Relaxed crystal structures

Li2Ni3F8 (C2/m), relaxed in r2SCAN+U:
{"group": "C2/m", "cell": {"a": 10.038, "b": 6.016, "c": 5.16, "beta": 111.76}, "sites": [["Li", "4i", 0.3215, 0, 0.8619], ["Ni", "2a", 0, 0, 0], ["Ni", "4h", 0, 0.26, 0.5], ["F", "4i", 0.1154, 0, 0.744], ["F", "4i", 0.3833, 0, 0.2567], ["F", "8j", 0.1108, 0.2415, 0.252]]}

Li2Ni3F8 (P4332), relaxed in r2SCAN+U:
{"group": "P4_332", "cell": {"a": 8.359}, "sites": [["Li", "8c", -0.0027, -0.0027, -0.0027], ["Ni", "12d", 0.125, 0.3632, 0.8868], ["F", "8c", 0.3891, 0.3891, 0.3891], ["F", "24e", 0.1287, 0.8628, 0.1158]]}

Li2NiF4 (P4122), relaxed in r2SCAN+U:
{"group": "P4_122", "cell": {"a": 5.847, "c": 8.262}, "sites": [["Li", "4a", 0, 0.2273, 0], ["Ni", "4b", 0.5, 0.2387, 0], ["Li", "4c", 0.2477, 0.2477, 0.375], ["F", "8d", -0.0102, 0.7484, 0.2584], ["F", "8d", 0.5178, 0.2529, 0.2432]]}
